Relaxed structures: ZnSb2

Films of ZnSb2 were cut with (001) or (100) faces. Each has the bulk's composition, and bare surfaces. The in-plane lattice was held at the bulk's, and all atoms relaxed.

ZnSb2 (P21/c), relaxed in HSE06:
{"group": "P2_1/c", "cell": {"a": 10.181, "b": 8.532, "c": 8.882, "beta": 102.61}, "sites": [["Sb", "4e", 0.0531, 0.7463, 0.3887], ["Sb", "4e", 0.2403, 0.5084, 0.9268], ["Sb", "4e", 0.2432, 0.5047, 0.4435], ["Sb", "4e", 0.3948, 0.5845, 0.2229], ["Zn", "4e", 0.0878, 0.2492, 0.3964], ["Zn", "4e", 0.3857, 0.5983, 0.7217]]}

ZnSb2 (P21/c), relaxed in PBEsol:
{"group": "P2_1/c", "cell": {"a": 10.052, "b": 8.445, "c": 8.805, "beta": 102.68}, "sites": [["Sb", "4e", 0.0491, 0.7457, 0.3877], ["Sb", "4e", 0.2407, 0.5075, 0.9241], ["Sb", "4e", 0.244, 0.5029, 0.4459], ["Sb", "4e", 0.398, 0.586, 0.2234], ["Zn", "4e", 0.0896, 0.2487, 0.397], ["Zn", "4e", 0.3853, 0.5992, 0.7215]]}

ZnSb2 (P21/c), relaxed in r2SCAN:
{"group": "P2_1/c", "cell": {"a": 10.141, "b": 8.499, "c": 8.853, "beta": 102.62}, "sites": [["Sb", "4e", 0.0505, 0.7457, 0.3879], ["Sb", "4e", 0.2402, 0.5078, 0.9252], ["Sb", "4e", 0.2438, 0.5033, 0.4449], ["Sb", "4e", 0.3973, 0.5855, 0.2232], ["Zn", "4e", 0.0891, 0.2489, 0.397], ["Zn", "4e", 0.3851, 0.5983, 0.7216]]}

The (001) surface of ZnSb2 (P21/c), 8.6 Å film, relaxed in HSE06:
24
Lattice="10.1801 0 0 0 8.5343 0 0 0 20.6604" pbc="T T F"
Sb 3.287 8.201 6.558
Sb 1.426 6.039 6.716
Zn 2.315 1.875 7.576
Sb 3.344 4.319 7.862
Sb 7.012 3.906 8.308
Zn 6.47 1.406 8.699
Zn 0.339 6.566 8.985
Sb 4.674 8.065 8.993
Sb 8.598 8.412 9.131
Sb 0.401 1.78 9.37
Zn 5.333 5.48 9.55
Sb 9.334 4.222 9.879
Sb 2.802 4.312 10.781
Zn 6.804 3.055 11.11
Sb 1.556 6.755 11.291
Sb 3.539 0.122 11.529
Sb 7.463 0.469 11.668
Zn 1.617 1.968 11.675
Zn 5.666 7.129 11.961
Sb 5.125 4.628 12.352
Sb 8.792 4.215 12.799
Zn 9.821 6.659 13.084
Sb 0.53 2.496 13.945
Sb 8.85 0.334 14.103

The (001) surface of ZnSb2 (P21/c), 8.6 Å film, relaxed in PBEsol:
24
Lattice="10.0516 0 0 0 8.4451 0 0 0 20.6604" pbc="T T F"
Sb 3.309 8.05 6.631
Sb 1.425 5.909 6.746
Zn 2.406 1.802 7.669
Sb 3.38 4.235 7.929
Sb 6.898 3.927 8.283
Zn 6.37 1.451 8.761
Zn 0.388 6.542 8.983
Sb 8.465 8.288 9.005
Sb 4.641 7.987 9.101
Sb 0.425 1.719 9.351
Zn 5.278 5.414 9.674
Sb 9.266 4.204 9.837
Sb 2.717 4.241 10.824
Zn 6.705 3.031 10.986
Sb 1.507 6.726 11.31
Sb 7.343 0.459 11.559
Sb 3.519 0.157 11.656
Zn 1.544 1.903 11.677
Zn 5.614 6.995 11.899
Sb 5.086 4.518 12.377
Sb 8.604 4.21 12.731
Zn 9.577 6.643 12.991
Sb 0.507 2.536 13.915
Sb 8.674 0.395 14.03

The (001) surface of ZnSb2 (P21/c), 8.6 Å film, relaxed in r2SCAN:
24
Lattice="10.1425 0 0 0 8.4988 0 0 0 20.6604" pbc="T T F"
Sb 3.243 8.178 6.563
Sb 1.371 6.016 6.751
Zn 2.317 1.884 7.581
Sb 3.347 4.3 7.822
Sb 6.948 3.903 8.31
Zn 6.43 1.425 8.774
Zn 0.331 6.544 9.034
Sb 4.644 8.055 9.002
Sb 8.56 8.369 9.088
Sb 0.397 1.79 9.337
Zn 5.282 5.482 9.537
Sb 9.268 4.224 9.886
Sb 2.823 4.274 10.775
Zn 6.81 3.017 11.124
Sb 1.552 6.709 11.324
Sb 3.531 0.13 11.572
Zn 1.618 1.955 11.627
Sb 7.448 0.444 11.658
Zn 5.662 7.074 11.886
Sb 5.143 4.596 12.351
Sb 8.745 4.198 12.838
Zn 9.775 6.615 13.08
Sb 0.578 2.482 13.909
Sb 8.848 0.321 14.098

The (100) surface of ZnSb2 (P21/c), 9.8 Å film, relaxed in HSE06:
24
Lattice="8.5343 0 0 0 8.8829 0 0 0 20.8086" pbc="T T F"
Sb 4.847 3.3 6.299
Sb 7.954 7.741 6.299
Zn 7.37 3.325 7.05
Zn 5.432 7.766 7.05
Sb 8.524 1.095 7.946
Sb 4.277 5.536 7.946
Sb 4.335 1.11 8.026
Sb 8.467 5.551 8.026
Zn 2.129 1.093 9.534
Zn 2.138 5.534 9.534
Sb 6.467 1.133 9.871
Sb 6.334 5.575 9.871
Sb 2.067 3.317 10.937
Sb 2.2 7.758 10.937
Zn 6.406 3.357 11.275
Zn 6.396 7.799 11.275
Sb 4.199 3.341 12.782
Sb 0.068 7.782 12.782
Sb 0.01 3.356 12.863
Sb 4.257 7.797 12.863
Zn 1.165 1.126 13.758
Zn 3.102 5.567 13.758
Sb 3.687 1.151 14.51
Sb 0.58 5.592 14.51

The (100) surface of ZnSb2 (P21/c), 9.8 Å film, relaxed in PBEsol:
24
Lattice="8.4451 0 0 0 8.8048 0 0 0 20.8086" pbc="T T F"
Sb 4.793 3.246 6.312
Sb 7.874 7.648 6.312
Zn 7.268 3.278 7.117
Zn 5.4 7.68 7.117
Sb 0.022 1.084 7.952
Sb 4.2 5.487 7.952
Sb 4.284 1.07 8.062
Sb 8.384 5.472 8.062
Zn 2.11 1.058 9.538
Zn 2.112 5.461 9.538
Sb 6.424 1.147 9.906
Sb 6.244 5.549 9.906
Sb 2.021 3.265 10.903
Sb 2.201 7.667 10.903
Zn 6.335 3.353 11.271
Zn 6.333 7.755 11.271
Sb 4.162 3.341 12.747
Sb 0.061 7.744 12.747
Sb 8.423 3.327 12.856
Sb 4.245 7.729 12.856
Zn 1.178 1.133 13.691
Zn 3.045 5.536 13.691
Sb 3.652 1.165 14.496
Sb 0.571 5.568 14.496

The (100) surface of ZnSb2 (P21/c), 9.8 Å film, relaxed in r2SCAN:
24
Lattice="8.4988 0 0 0 8.8542 0 0 0 20.8086" pbc="T T F"
Sb 4.832 3.283 6.293
Sb 7.916 7.71 6.293
Zn 7.329 3.308 7.074
Zn 5.419 7.735 7.074
Sb 0.008 1.101 7.946
Sb 4.241 5.528 7.946
Sb 4.308 1.088 8.031
Sb 8.44 5.515 8.031
Zn 2.125 1.085 9.532
Zn 2.125 5.513 9.532
Sb 6.446 1.133 9.892
Sb 6.302 5.56 9.892
Sb 2.052 3.303 10.916
Sb 2.197 7.73 10.916
Zn 6.374 3.351 11.277
Zn 6.374 7.778 11.277
Sb 4.191 3.348 12.777
Sb 0.058 7.775 12.777
Sb 8.491 3.335 12.863
Sb 4.257 7.762 12.863
Zn 1.169 1.128 13.735
Zn 3.08 5.555 13.735
Sb 3.667 1.153 14.516
Sb 0.583 5.58 14.516
